Relaxed structures from a DFT study of the hcp Ru(0001) / P63/mmc Al3Ir(11-20) junction

They can include metastable forms and reference structures, such as a clean host or a free molecule. Learned potentials proposed many of the starting structures, and made any amorphous part.

The stack (Al60Ir20Ru85), relaxed in r2SCAN under constraints:
165
Lattice="7.277 0 0 -0.2555 15.2698 0 0 0 33" pbc="T T F"
Ru 3.131 0.597 6.5
Ru 0.548 1.495 6.5
Ru 5.241 2.393 6.5
Ru 2.658 3.291 6.5
Ru 0.074 4.189 6.5
Ru 4.768 5.088 6.5
Ru 2.185 5.986 6.5
Ru 6.878 6.884 6.5
Ru 4.295 7.782 6.5
Ru 1.712 8.681 6.5
Ru 6.405 9.579 6.5
Ru 3.822 10.477 6.5
Ru 1.238 11.375 6.5
Ru 5.932 12.274 6.5
Ru 3.349 13.172 6.5
Ru 0.765 14.07 6.5
Ru 5.459 14.968 6.5
Ru 7.275 0.002 8.613
Ru 4.692 0.9 8.613
Ru 2.108 1.799 8.613
Ru 6.802 2.697 8.613
Ru 4.219 3.595 8.613
Ru 1.635 4.493 8.613
Ru 6.329 5.392 8.613
Ru 3.745 6.29 8.613
Ru 1.162 7.188 8.613
Ru 5.856 8.086 8.613
Ru 3.272 8.984 8.613
Ru 0.689 9.883 8.613
Ru 5.382 10.781 8.613
Ru 2.799 11.679 8.613
Ru 0.216 12.577 8.613
Ru 4.909 13.476 8.613
Ru 2.326 14.374 8.613
Ru 3.133 0.597 10.742
Ru 0.565 1.49 10.741
Ru 5.246 2.393 10.722
Ru 2.668 3.285 10.737
Ru 0.091 4.179 10.717
Ru 4.77 5.078 10.715
Ru 2.199 5.98 10.711
Ru 6.87 6.88 10.706
Ru 4.291 7.789 10.716
Ru 1.693 8.695 10.721
Ru 6.4 9.585 10.733
Ru 3.807 10.493 10.736
Ru 1.231 11.386 10.74
Ru 5.926 12.283 10.737
Ru 3.347 13.174 10.748
Ru 0.764 14.076 10.744
Ru 5.463 14.973 10.746
Ru 4.709 0.912 12.847
Ru 6.837 2.689 12.826
Ru 1.676 4.489 12.839
Ru 6.341 5.366 12.784
Ru 3.772 6.279 12.796
Ru 1.15 7.17 12.768
Ru 5.848 8.073 12.813
Ru 3.232 8.977 12.804
Ru 0.667 9.904 12.849
Ru 5.358 10.773 12.838
Ru 0.009 0.005 12.869
Ru 2.135 1.794 12.877
Ru 4.24 3.603 12.855
Ru 2.758 11.684 12.864
Ru 0.214 12.572 12.862
Ru 4.901 13.479 12.866
Ru 2.328 14.372 12.87
Ru 2.243 6.064 14.836
Ru 6.904 6.833 14.837
Ru 1.631 8.615 14.84
Ru 3.193 0.573 14.945
Ru 5.274 2.413 14.881
Ru 0.118 4.227 14.865
Ru 4.832 5.132 14.93
Ru 4.263 7.842 14.864
Ru 6.322 9.529 14.929
Ru 3.782 10.406 14.889
Ru 5.9 12.25 14.883
Ru 0.75 14.056 14.942
Ru 0.579 1.501 14.971
Ru 2.687 3.344 15.003
Ru 3.349 13.164 14.972
Ru 5.456 14.987 14.997
Ru 1.197 11.356 15.088
Al 2.138 1.762 16.981
Al 6.879 2.861 17.014
Al 1.923 4.962 16.974
Al 2.146 9.583 16.989
Al 4.433 11.685 17.032
Al 1.936 12.888 17.022
Al 7.122 0.256 17.097
Al 4.393 3.932 17.057
Al 4.382 6.601 17.061
Al 7.003 7.958 17.052
Al 6.91 10.586 17.121
Al 4.278 14.271 17.133
Ir 4.618 1.465 17.301
Ir 6.767 5.388 17.255
Ir 4.581 9.18 17.27
Ir 6.752 13.05 17.293
Al 0.818 6.643 19.15
Al 3.239 7.887 19.143
Al 3.362 0.249 19.225
Al 0.705 14.292 19.247
Ir 0.989 1.54 19.304
Al 5.823 1.527 19.335
Al 3.319 2.828 19.273
Al 0.776 4.053 19.262
Ir 3.164 5.345 19.251
Al 5.61 5.367 19.315
Al 5.74 9.141 19.327
Ir 0.909 9.193 19.255
Al 3.315 10.475 19.284
Al 0.785 11.708 19.28
Ir 3.103 12.993 19.304
Al 5.547 12.981 19.334
Al 7.042 0.236 21.447
Al 2.166 1.541 21.447
Al 4.477 4.063 21.443
Al 2.023 5.367 21.424
Al 4.428 6.675 21.419
Al 6.93 7.86 21.43
Al 2.058 9.165 21.427
Al 6.883 10.473 21.441
Al 4.322 14.305 21.434
Ir 4.611 1.547 21.498
Al 6.981 2.84 21.456
Ir 6.851 5.353 21.478
Ir 4.506 9.183 21.485
Al 4.383 11.698 21.468
Al 1.925 12.999 21.45
Ir 6.756 12.991 21.494
Al 3.388 0.242 23.606
Ir 0.972 1.539 23.606
Al 5.798 1.545 23.606
Al 3.344 2.843 23.606
Al 0.871 4.056 23.606
Ir 3.243 5.36 23.606
Al 5.693 5.354 23.606
Al 0.827 6.657 23.606
Al 3.26 7.877 23.606
Ir 0.844 9.174 23.606
Al 5.671 9.18 23.606
Al 3.216 10.478 23.606
Al 0.743 11.691 23.606
Ir 3.115 12.995 23.606
Al 5.566 12.989 23.606
Al 0.699 14.292 23.606
Al 7.027 0.242 25.773
Al 2.16 1.545 25.773
Ir 4.61 1.539 25.773
Al 6.983 2.843 25.773
Al 4.509 4.056 25.773
Al 2.055 5.354 25.773
Ir 6.882 5.36 25.773
Al 4.465 6.657 25.773
Al 6.899 7.877 25.773
Al 2.032 9.18 25.773
Ir 4.482 9.174 25.773
Al 6.855 10.478 25.773
Al 4.381 11.691 25.773
Al 1.927 12.989 25.773
Ir 6.754 12.995 25.773
Al 4.337 14.292 25.773

The stack (Al60Ir20Ru85), relaxed in r2SCAN under constraints:
165
Lattice="7.277 0 0 -0.2555 15.2698 0 0 0 33" pbc="T T F"
Ru 3.131 0.597 6.5
Ru 0.548 1.495 6.5
Ru 5.241 2.393 6.5
Ru 2.658 3.291 6.5
Ru 0.074 4.189 6.5
Ru 4.768 5.088 6.5
Ru 2.185 5.986 6.5
Ru 6.878 6.884 6.5
Ru 4.295 7.782 6.5
Ru 1.712 8.681 6.5
Ru 6.405 9.579 6.5
Ru 3.822 10.477 6.5
Ru 1.238 11.375 6.5
Ru 5.932 12.274 6.5
Ru 3.349 13.172 6.5
Ru 0.765 14.07 6.5
Ru 5.459 14.968 6.5
Ru 7.275 0.002 8.613
Ru 4.692 0.9 8.613
Ru 2.108 1.799 8.613
Ru 6.802 2.697 8.613
Ru 4.219 3.595 8.613
Ru 1.635 4.493 8.613
Ru 6.329 5.392 8.613
Ru 3.745 6.29 8.613
Ru 1.162 7.188 8.613
Ru 5.856 8.086 8.613
Ru 3.272 8.984 8.613
Ru 0.689 9.883 8.613
Ru 5.382 10.781 8.613
Ru 2.799 11.679 8.613
Ru 0.216 12.577 8.613
Ru 4.909 13.476 8.613
Ru 2.326 14.374 8.613
Ru 3.143 0.601 10.729
Ru 0.557 1.494 10.713
Ru 5.238 2.396 10.731
Ru 2.66 3.292 10.731
Ru 0.074 4.199 10.728
Ru 4.757 5.093 10.73
Ru 2.172 5.985 10.725
Ru 6.868 6.885 10.73
Ru 4.285 7.79 10.735
Ru 1.712 8.686 10.728
Ru 6.394 9.581 10.73
Ru 3.826 10.476 10.738
Ru 1.236 11.385 10.723
Ru 5.935 12.276 10.739
Ru 3.359 13.171 10.728
Ru 0.771 14.068 10.73
Ru 5.468 14.97 10.728
Ru 4.709 0.911 12.849
Ru 2.129 1.782 12.842
Ru 6.821 2.688 12.792
Ru 4.228 3.603 12.846
Ru 1.62 4.489 12.849
Ru 6.31 5.388 12.835
Ru 3.721 6.298 12.832
Ru 1.14 7.197 12.831
Ru 5.832 8.081 12.842
Ru 0.682 9.888 12.804
Ru 2.815 11.669 12.833
Ru 4.932 13.474 12.845
Ru 2.35 14.363 12.814
Ru -0.226 15.264 12.824
Ru 3.266 8.983 12.864
Ru 5.381 10.771 12.861
Ru 0.221 12.589 12.863
Ru 3.163 0.553 14.93
Ru 0.561 1.502 14.869
Ru 5.319 2.44 14.923
Ru 2.669 3.284 14.924
Ru 0.02 4.151 14.897
Ru 4.739 5.139 14.943
Ru 2.136 6.011 14.86
Ru 6.84 6.872 14.895
Ru 1.64 8.719 14.945
Ru 6.429 9.538 14.895
Ru 1.229 11.346 14.879
Ru 3.359 13.171 14.887
Ru 0.828 14.086 14.948
Ru 5.52 14.989 14.914
Ru 4.26 7.744 14.964
Ru 3.811 10.454 14.957
Ru 5.92 12.271 14.982
Al 4.962 1.08 16.944
Al 4.296 3.73 16.945
Al 1.493 4.545 16.879
Al 2.376 1.706 17.019
Al 5.582 6.349 17.034
Al 5.351 10.574 16.967
Al 2.77 11.668 17.022
Al 0.275 12.662 17.015
Al 5.019 13.64 16.98
Al 0.246 0.027 17.098
Al 0.658 7.578 17.067
Al 3.079 8.987 17.065
Ir 0.039 2.557 17.321
Ir 3.074 6.437 17.32
Ir 0.557 10.166 17.268
Ir 2.583 14.257 17.286
Al 6.432 4.034 19.087
Al 6.529 8.961 19.116
Al 3.997 0.092 19.28
Ir 4.065 2.602 19.293
Al 1.568 2.721 19.292
Al 4.037 5.156 19.298
Al 1.633 6.387 19.284
Al 4.123 7.755 19.268
Al 1.683 10.239 19.334
Ir 4.124 10.282 19.261
Al 6.465 11.542 19.287
Al 3.893 12.781 19.301
Ir 6.225 14.041 19.318
Al 1.373 14.077 19.315
Al 6.453 1.344 19.358
Ir 6.465 6.501 19.419
Al 2.902 1.336 21.437
Al 5.311 2.693 21.434
Al 2.846 3.928 21.436
Al 0.369 5.133 21.406
Al 0.369 7.758 21.421
Al 5.247 10.244 21.434
Al 0.459 0.105 21.457
Ir 0.491 2.609 21.526
Ir 2.782 6.438 21.508
Al 5.222 6.452 21.484
Al 2.829 8.949 21.454
Ir 0.42 10.277 21.491
Al 2.771 11.562 21.472
Al 0.257 12.779 21.46
Ir 2.622 14.077 21.492
Al 5.071 14.088 21.459
Al 4.125 0.107 23.617
Al 6.559 1.327 23.617
Al 1.692 2.63 23.617
Ir 4.142 2.624 23.617
Al 6.515 3.928 23.617
Al 4.041 5.141 23.617
Al 1.587 6.439 23.617
Ir 6.414 6.445 23.617
Al 3.997 7.742 23.617
Al 6.431 8.962 23.617
Al 1.564 10.265 23.617
Ir 4.015 10.259 23.617
Al 6.387 11.563 23.617
Al 3.914 12.776 23.617
Al 1.459 14.074 23.617
Ir 6.286 14.08 23.617
Al 0.487 0.107 25.784
Al 2.92 1.327 25.784
Ir 0.504 2.624 25.784
Al 5.331 2.63 25.784
Al 2.876 3.928 25.784
Al 0.403 5.141 25.784
Ir 2.775 6.445 25.784
Al 5.226 6.439 25.784
Al 0.359 7.742 25.784
Al 2.793 8.962 25.784
Ir 0.376 10.259 25.784
Al 5.203 10.265 25.784
Al 2.749 11.563 25.784
Al 0.275 12.776 25.784
Ir 2.648 14.08 25.784
Al 5.098 14.074 25.784

The stack (Al60Ir20Ru85), relaxed in r2SCAN under constraints:
165
Lattice="7.277 0 0 -0.2555 15.2698 0 0 0 33" pbc="T T F"
Ru 3.131 0.597 6.5
Ru 0.548 1.495 6.5
Ru 5.241 2.393 6.5
Ru 2.658 3.291 6.5
Ru 0.074 4.189 6.5
Ru 4.768 5.088 6.5
Ru 2.185 5.986 6.5
Ru 6.878 6.884 6.5
Ru 4.295 7.782 6.5
Ru 1.712 8.681 6.5
Ru 6.405 9.579 6.5
Ru 3.822 10.477 6.5
Ru 1.238 11.375 6.5
Ru 5.932 12.274 6.5
Ru 3.349 13.172 6.5
Ru 0.765 14.07 6.5
Ru 5.459 14.968 6.5
Ru 7.275 0.002 8.613
Ru 4.692 0.9 8.613
Ru 2.108 1.799 8.613
Ru 6.802 2.697 8.613
Ru 4.219 3.595 8.613
Ru 1.635 4.493 8.613
Ru 6.329 5.392 8.613
Ru 3.745 6.29 8.613
Ru 1.162 7.188 8.613
Ru 5.856 8.086 8.613
Ru 3.272 8.984 8.613
Ru 0.689 9.883 8.613
Ru 5.382 10.781 8.613
Ru 2.799 11.679 8.613
Ru 0.216 12.577 8.613
Ru 4.909 13.476 8.613
Ru 2.326 14.374 8.613
Ru 3.122 0.607 10.739
Ru 0.54 1.503 10.737
Ru 5.238 2.396 10.747
Ru 2.656 3.297 10.744
Ru 0.077 4.194 10.747
Ru 4.77 5.089 10.743
Ru 2.201 5.981 10.741
Ru 6.883 6.883 10.723
Ru 4.306 7.776 10.738
Ru 1.729 8.669 10.718
Ru 6.408 9.568 10.715
Ru 3.836 10.47 10.71
Ru 1.231 11.371 10.705
Ru 5.929 12.28 10.715
Ru 3.33 13.185 10.72
Ru 0.76 14.075 10.732
Ru 5.444 14.984 10.734
Ru 1.195 7.181 12.827
Ru 3.313 8.979 12.841
Ru 0.702 9.858 12.785
Ru 5.41 10.77 12.796
Ru 2.789 11.659 12.766
Ru 0.211 12.563 12.812
Ru 4.871 13.468 12.802
Ru 2.304 14.392 12.847
Ru 6.994 15.263 12.835
Ru 4.651 0.906 12.861
Ru 2.105 1.794 12.862
Ru 6.79 2.699 12.867
Ru 4.218 3.595 12.87
Ru 1.642 4.496 12.869
Ru 6.344 5.403 12.85
Ru 3.769 6.285 12.879
Ru 5.876 8.093 12.858
Ru 3.884 10.556 14.837
Ru 1.268 11.326 14.838
Ru 3.275 13.105 14.837
Ru 0.516 1.47 14.882
Ru 2.637 3.278 14.942
Ru 4.825 5.063 14.947
Ru 6.912 6.905 14.885
Ru 1.753 8.72 14.869
Ru 6.47 9.626 14.929
Ru 5.903 12.335 14.863
Ru 0.686 14.022 14.929
Ru 5.418 14.899 14.886
Ru 5.234 2.384 14.974
Ru 0.069 4.196 15.005
Ru 2.21 5.992 14.972
Ru 4.324 7.833 15.009
Ru 3.092 0.571 15.074
Al 6.301 0.929 17.029
Al 3.795 2.101 17.019
Al 3.752 6.249 16.981
Al 1.229 7.37 17.02
Al 3.535 9.456 16.972
Al 3.751 14.087 16.988
Al 6.12 3.517 17.134
Al 1.447 4.77 17.101
Al 6.022 8.443 17.059
Al 5.978 11.106 17.061
Al 1.313 12.467 17.051
Al 1.247 15.105 17.114
Ir 1.331 2.3 17.292
Ir 6.228 5.98 17.302
Ir 1.101 9.895 17.255
Ir 6.19 13.69 17.268
Al 2.438 11.16 19.132
Al 2.576 3.537 19.237
Al 4.978 4.765 19.239
Ir 4.775 9.859 19.249
Al 4.858 12.403 19.151
Al 2.636 0.953 19.287
Al 0.13 2.238 19.332
Ir 4.963 2.238 19.3
Al 0.154 6.051 19.335
Ir 2.598 6.056 19.302
Al 4.918 7.345 19.263
Al 2.377 8.571 19.27
Al -0.056 9.892 19.314
Al 0.071 13.668 19.326
Ir 2.517 13.707 19.256
Al 4.913 14.992 19.274
Al 3.787 2.244 21.447
Al 6.187 3.546 21.442
Al 1.374 4.747 21.438
Al 3.773 6.058 21.445
Al 6.085 8.573 21.434
Al 3.631 9.883 21.421
Al 6.037 11.186 21.424
Al 1.264 12.369 21.415
Al 3.666 13.68 21.426
Al 1.214 14.983 21.446
Al 6.246 0.939 21.458
Ir 1.341 2.233 21.491
Ir 6.218 6.058 21.495
Al 1.311 7.352 21.46
Ir 1.182 9.864 21.477
Ir 6.114 13.694 21.482
Al 2.605 0.935 23.603
Al 0.151 2.233 23.603
Ir 4.978 2.239 23.603
Al 2.561 3.536 23.603
Al 4.995 4.755 23.603
Al 0.128 6.059 23.603
Ir 2.579 6.053 23.603
Al 4.951 7.357 23.603
Al 2.478 8.57 23.603
Al 0.023 9.868 23.603
Ir 4.85 9.874 23.603
Al 2.434 11.171 23.603
Al 4.867 12.39 23.603
Al 0.001 13.694 23.603
Ir 2.451 13.688 23.603
Al 4.823 14.992 23.603
Al 6.244 0.935 25.77
Ir 1.339 2.239 25.77
Al 3.79 2.233 25.77
Al 6.2 3.536 25.77
Al 1.357 4.755 25.77
Al 3.767 6.059 25.77
Ir 6.217 6.053 25.77
Al 1.313 7.357 25.77
Al 6.116 8.57 25.77
Ir 1.212 9.874 25.77
Al 3.662 9.868 25.77
Al 6.072 11.171 25.77
Al 1.229 12.39 25.77
Al 3.639 13.694 25.77
Ir 6.089 13.688 25.77
Al 1.185 14.992 25.77

The stack (Al60Ir20Ru85), relaxed in r2SCAN under constraints:
165
Lattice="7.277 0 0 -0.2555 15.2698 0 0 0 33" pbc="T T F"
Ru 3.131 0.597 6.5
Ru 0.548 1.495 6.5
Ru 5.241 2.393 6.5
Ru 2.658 3.291 6.5
Ru 0.074 4.189 6.5
Ru 4.768 5.088 6.5
Ru 2.185 5.986 6.5
Ru 6.878 6.884 6.5
Ru 4.295 7.782 6.5
Ru 1.712 8.681 6.5
Ru 6.405 9.579 6.5
Ru 3.822 10.477 6.5
Ru 1.238 11.375 6.5
Ru 5.932 12.274 6.5
Ru 3.349 13.172 6.5
Ru 0.765 14.07 6.5
Ru 5.459 14.968 6.5
Ru 7.275 0.002 8.613
Ru 4.692 0.9 8.613
Ru 2.108 1.799 8.613
Ru 6.802 2.697 8.613
Ru 4.219 3.595 8.613
Ru 1.635 4.493 8.613
Ru 6.329 5.392 8.613
Ru 3.745 6.29 8.613
Ru 1.162 7.188 8.613
Ru 5.856 8.086 8.613
Ru 3.272 8.984 8.613
Ru 0.689 9.883 8.613
Ru 5.382 10.781 8.613
Ru 2.799 11.679 8.613
Ru 0.216 12.577 8.613
Ru 4.909 13.476 8.613
Ru 2.326 14.374 8.613
Ru 3.141 0.597 10.728
Ru 0.549 1.494 10.713
Ru 5.235 2.392 10.732
Ru 2.666 3.291 10.723
Ru 0.073 4.197 10.729
Ru 4.764 5.092 10.717
Ru 2.175 5.988 10.724
Ru 6.875 6.884 10.73
Ru 4.289 7.792 10.732
Ru 1.708 8.686 10.725
Ru 6.392 9.579 10.731
Ru 3.827 10.481 10.735
Ru 1.236 11.387 10.724
Ru 5.933 12.281 10.74
Ru 3.357 13.174 10.728
Ru 0.767 14.072 10.738
Ru 5.466 14.975 10.731
Ru 2.118 1.785 12.812
Ru 6.813 2.681 12.796
Ru 4.236 3.607 12.849
Ru 1.634 4.492 12.836
Ru 6.31 5.39 12.843
Ru 3.729 6.285 12.809
Ru 1.147 7.196 12.836
Ru 0.679 9.888 12.8
Ru 2.808 11.672 12.834
Ru 4.933 13.484 12.848
Ru 2.345 14.373 12.824
Ru 0.028 0.014 12.854
Ru 4.688 0.912 12.871
Ru 5.842 8.075 12.851
Ru 3.259 8.992 12.85
Ru 5.383 10.778 12.856
Ru 0.217 12.592 12.864
Ru 3.089 0.57 14.934
Ru 0.581 1.539 14.893
Ru 5.304 2.421 14.943
Ru 2.685 3.254 14.87
Ru 0.058 4.142 14.892
Ru 2.172 5.996 14.878
Ru 6.871 6.86 14.931
Ru 4.22 7.743 14.931
Ru 1.654 8.726 14.935
Ru 6.42 9.549 14.918
Ru 3.811 10.473 14.946
Ru 1.223 11.342 14.887
Ru 3.373 13.175 14.869
Ru 5.509 15.003 14.923
Ru 4.723 5.133 14.958
Ru 5.921 12.287 14.981
Ru 0.83 14.094 14.967
Al 4.636 1.047 16.932
Al 1.623 4.34 16.859
Al 5.711 7.867 16.936
Al 4.142 3.618 16.959
Al 6.286 5.256 16.979
Al 1.008 7.338 17.028
Al 5.41 10.683 16.968
Al 2.799 11.642 16.993
Al 0.33 12.651 17.031
Al 5.173 13.695 17.008
Al 0.548 0.174 17.092
Al 3.149 8.972 17.064
Ir 7.006 2.64 17.311
Ir 3.398 6.321 17.317
Ir 0.625 10.055 17.286
Ir 2.72 14.183 17.272
Al 1.877 2.409 18.931
Al 6.735 8.911 19.242
Al 6.66 1.196 19.34
Ir 4.407 2.502 19.269
Al 4.363 5.056 19.269
Al 1.876 6.221 19.255
Ir 6.682 6.432 19.296
Al 4.264 7.669 19.32
Al 1.85 10.181 19.305
Ir 4.28 10.198 19.287
Al 6.624 11.464 19.282
Al 4.054 12.688 19.261
Ir 6.407 13.942 19.311
Al 1.547 14.036 19.302
Al 3.954 15.248 19.296
Al 6.813 3.897 19.384
Al 3.095 3.827 21.322
Al 3.121 1.264 21.392
Ir 0.771 2.538 21.396
Al 5.559 2.554 21.449
Al 5.472 6.353 21.436
Al 0.604 7.664 21.391
Al 3.034 8.878 21.446
Al 5.445 10.173 21.431
Al 2.975 11.483 21.444
Al 0.469 12.694 21.431
Al 5.279 13.984 21.444
Al 0.68 0.026 21.45
Al 0.665 5.069 21.473
Ir 3.008 6.357 21.477
Ir 0.623 10.182 21.479
Ir 2.829 13.999 21.466
Al 4.35 0.022 23.591
Al 6.783 1.242 23.591
Al 1.917 2.545 23.591
Ir 4.367 2.539 23.591
Al 6.739 3.843 23.591
Al 4.266 5.056 23.591
Al 1.811 6.354 23.591
Ir 6.638 6.36 23.591
Al 4.222 7.657 23.591
Al 6.655 8.877 23.591
Al 1.789 10.18 23.591
Ir 4.239 10.174 23.591
Al 6.611 11.478 23.591
Al 4.138 12.691 23.591
Al 1.684 13.989 23.591
Ir 6.511 13.995 23.591
Al 0.711 0.022 25.758
Al 3.145 1.242 25.758
Ir 0.728 2.539 25.758
Al 5.555 2.545 25.758
Al 3.101 3.843 25.758
Al 0.627 5.056 25.758
Ir 3 6.36 25.758
Al 5.45 6.354 25.758
Al 0.583 7.657 25.758
Al 3.017 8.877 25.758
Ir 0.6 10.174 25.758
Al 5.427 10.18 25.758
Al 2.973 11.478 25.758
Al 0.499 12.691 25.758
Ir 2.872 13.995 25.758
Al 5.322 13.989 25.758

The stack (Al60Ir20Ru85), relaxed in r2SCAN under constraints:
165
Lattice="7.277 0 0 -0.2555 15.2698 0 0 0 33" pbc="T T F"
Ru 3.131 0.597 6.5
Ru 0.548 1.495 6.5
Ru 5.241 2.393 6.5
Ru 2.658 3.291 6.5
Ru 0.074 4.189 6.5
Ru 4.768 5.088 6.5
Ru 2.185 5.986 6.5
Ru 6.878 6.884 6.5
Ru 4.295 7.782 6.5
Ru 1.712 8.681 6.5
Ru 6.405 9.579 6.5
Ru 3.822 10.477 6.5
Ru 1.238 11.375 6.5
Ru 5.932 12.274 6.5
Ru 3.349 13.172 6.5
Ru 0.765 14.07 6.5
Ru 5.459 14.968 6.5
Ru 7.275 0.002 8.613
Ru 4.692 0.9 8.613
Ru 2.108 1.799 8.613
Ru 6.802 2.697 8.613
Ru 4.219 3.595 8.613
Ru 1.635 4.493 8.613
Ru 6.329 5.392 8.613
Ru 3.745 6.29 8.613
Ru 1.162 7.188 8.613
Ru 5.856 8.086 8.613
Ru 3.272 8.984 8.613
Ru 0.689 9.883 8.613
Ru 5.382 10.781 8.613
Ru 2.799 11.679 8.613
Ru 0.216 12.577 8.613
Ru 4.909 13.476 8.613
Ru 2.326 14.374 8.613
Ru 3.123 0.595 10.72
Ru 0.548 1.5 10.734
Ru 5.24 2.401 10.718
Ru 2.648 3.3 10.73
Ru 0.062 4.197 10.734
Ru 4.759 5.087 10.727
Ru 2.178 5.99 10.732
Ru 6.871 6.891 10.734
Ru 4.3 7.788 10.727
Ru 1.705 8.683 10.729
Ru 6.416 9.577 10.737
Ru 3.826 10.486 10.721
Ru 1.242 11.381 10.739
Ru 5.948 12.273 10.726
Ru 3.348 13.17 10.726
Ru 0.776 14.075 10.735
Ru 5.467 14.967 10.718
Ru 7.274 0.003 12.848
Ru 4.698 0.894 12.788
Ru 2.113 1.799 12.828
Ru 6.792 2.712 12.85
Ru 4.196 3.599 12.841
Ru 1.612 4.5 12.83
Ru 6.306 5.404 12.846
Ru 3.739 6.297 12.829
Ru 1.146 7.186 12.849
Ru 3.279 8.99 12.802
Ru 5.409 10.765 12.829
Ru 2.811 11.682 12.85
Ru 4.931 13.459 12.809
Ru 2.351 14.369 12.85
Ru 5.865 8.08 12.867
Ru 0.705 9.874 12.861
Ru 0.248 12.582 12.865
Ru 3.196 0.602 14.907
Ru 0.552 1.526 14.905
Ru 5.196 2.359 14.887
Ru 2.615 3.321 14.932
Ru 0.04 4.239 14.949
Ru 4.716 5.094 14.886
Ru 2.173 5.99 14.896
Ru 4.251 7.817 14.94
Ru 1.766 8.645 14.897
Ru 3.839 10.444 14.876
Ru 5.965 12.261 14.868
Ru 3.418 13.148 14.938
Ru 0.82 14.109 14.939
Ru 5.419 14.94 14.896
Ru 6.873 6.843 14.965
Ru 6.43 9.561 14.958
Ru 1.251 11.378 14.987
Al 7.148 0.151 16.885
Al 2.104 1.776 16.921
Al 6.663 2.818 16.932
Al 4.057 3.543 16.997
Al 1.028 5.396 17.035
Al 0.759 9.687 16.97
Al 5.455 10.751 17.023
Al 2.953 11.735 17.033
Al 0.482 12.757 17.006
Al 3.394 6.608 17.091
Al 5.77 8.04 17.057
Al 2.751 14.369 17.059
Ir 4.745 0.921 17.198
Ir 5.816 5.423 17.296
Ir 3.271 9.234 17.274
Ir 5.352 13.349 17.27
Al 1.946 8.023 19.062
Ir 7.203 1.642 19.171
Al 4.646 1.984 19.311
Al 2.161 3.13 19.281
Al 6.936 4.198 19.292
Al 4.406 5.242 19.275
Al 6.819 6.792 19.26
Al 4.431 9.281 19.334
Ir 6.875 9.338 19.289
Al 1.966 10.593 19.299
Al 6.671 11.838 19.294
Ir 1.767 13.095 19.312
Al 4.19 13.256 19.317
Al 6.681 14.41 19.312
Al 2.218 0.378 19.364
Ir 1.953 5.592 19.41
Al 5.778 0.435 21.428
Al 0.909 1.745 21.434
Al 3.191 6.868 21.355
Al 0.782 9.319 21.441
Al 3.086 11.865 21.434
Ir 3.371 1.71 21.473
Al 5.709 3.046 21.522
Al 3.201 4.266 21.515
Ir 5.597 5.527 21.511
Al 0.762 5.559 21.492
Al 5.645 8.039 21.457
Ir 3.232 9.373 21.517
Al 5.584 10.65 21.469
Al 0.634 13.152 21.467
Ir 5.452 13.186 21.484
Al 3.062 14.457 21.524
Al 2.117 0.422 23.625
Al 4.527 1.726 23.625
Ir 6.977 1.72 23.625
Al 2.073 3.023 23.625
Al 6.876 4.237 23.625
Ir 1.972 5.54 23.625
Al 4.422 5.534 23.625
Al 6.832 6.838 23.625
Al 1.989 8.057 23.625
Al 4.399 9.361 23.625
Ir 6.85 9.355 23.625
Al 1.945 10.658 23.625
Al 6.749 11.871 23.625
Ir 1.844 13.175 23.625
Al 4.294 13.169 23.625
Al 6.705 14.473 23.625
Al 5.755 0.422 25.792
Al 0.889 1.726 25.792
Ir 3.339 1.72 25.792
Al 5.711 3.023 25.792
Al 3.238 4.237 25.792
Al 0.784 5.534 25.792
Ir 5.61 5.54 25.792
Al 3.194 6.838 25.792
Al 5.628 8.057 25.792
Al 0.761 9.361 25.792
Ir 3.211 9.355 25.792
Al 5.584 10.658 25.792
Al 3.11 11.871 25.792
Al 0.656 13.169 25.792
Ir 5.483 13.175 25.792
Al 3.066 14.473 25.792
